Relaxed crystal structures

NiMnN (P4/mmm), relaxed in r2SCAN:
{"group": "P4/mmm", "cell": {"a": 2.852, "c": 3.715}, "sites": [["Ni", "1a", 0, 0, 0], ["Mn", "1d", 0.5, 0.5, 0.5], ["N", "1b", 0, 0, 0.5]]}

MnNiAl (P4mm), relaxed in r2SCAN:
{"group": "P4mm", "cell": {"a": 2.797, "c": 9.618}, "sites": [["Ni", "1a", 0, 0, 0], ["Al", "1b", 0.5, 0.5, 0.1532], ["Ni", "1a", 0, 0, 0.3074], ["Al", "1b", 0.5, 0.5, 0.463], ["Mn", "1a", 0, 0, 0.6441], ["Mn", "1b", 0.5, 0.5, 0.8318]]}

MnNiAl (P4/mmm), relaxed in r2SCAN:
{"group": "P4/mmm", "cell": {"a": 2.719, "c": 10.067}, "sites": [["Mn", "1a", 0, 0, 0], ["Ni", "2h", 0.5, 0.5, 0.1689], ["Al", "2g", 0, 0, 0.3222], ["Mn", "1d", 0.5, 0.5, 0.5]]}

MnNiAs (P42/mmc), relaxed in r2SCAN:
{"group": "P4_2/mmc", "cell": {"a": 3.945, "c": 5.745}, "sites": [["Mn", "2c", 0, 0.5, 0], ["As", "2d", 0, 0.5, 0.5], ["Ni", "2e", 0, 0, 0.25]]}

MnNiZn (P4/mmm), relaxed in r2SCAN:
{"group": "P4/mmm", "cell": {"a": 3.023, "c": 8.399}, "sites": [["Ni", "1a", 0, 0, 0], ["Mn", "2h", 0.5, 0.5, 0.1652], ["Zn", "2g", 0, 0, 0.3476], ["Ni", "1d", 0.5, 0.5, 0.5]]}

MnNiZn (P-4m2), relaxed in r2SCAN:
{"group": "P-4m2", "cell": {"a": 3.98, "c": 9.583}, "sites": [["Mn", "1a", 0, 0, 0], ["Mn", "1b", 0.5, 0.5, 0], ["Ni", "2g", 0, 0.5, 0.1669], ["Zn", "2g", 0, 0.5, 0.827], ["Mn", "2e", 0, 0, 0.3417], ["Zn", "2f", 0.5, 0.5, 0.3413], ["Ni", "2g", 0, 0.5, 0.4986]]}

MnNiZn (P4mm), relaxed in r2SCAN:
{"group": "P4mm", "cell": {"a": 4.001, "c": 9.529}, "sites": [["Mn", "1a", 0, 0, 0], ["Mn", "1b", 0.5, 0.5, 0.0018], ["Ni", "2c", 0.5, 0, 0.1607], ["Mn", "1a", 0, 0, 0.319], ["Zn", "1b", 0.5, 0.5, 0.3193], ["Ni", "2c", 0.5, 0, 0.4776], ["Mn", "1a", 0, 0, 0.6351], ["Zn", "1b", 0.5, 0.5, 0.6334], ["Zn", "2c", 0.5, 0, 0.8159]]}

MnNiZn (P4mm), relaxed in PBE:
{"group": "P4mm", "cell": {"a": 3.816, "c": 10.487}, "sites": [["Mn", "1a", 0, 0, 0], ["Mn", "1b", 0.5, 0.5, 0.0038], ["Ni", "2c", 0.5, 0, 0.1587], ["Mn", "1a", 0, 0, 0.3211], ["Zn", "1b", 0.5, 0.5, 0.3192], ["Ni", "2c", 0.5, 0, 0.4784], ["Mn", "1a", 0, 0, 0.6386], ["Zn", "1b", 0.5, 0.5, 0.6362], ["Zn", "2c", 0.5, 0, 0.8211]]}
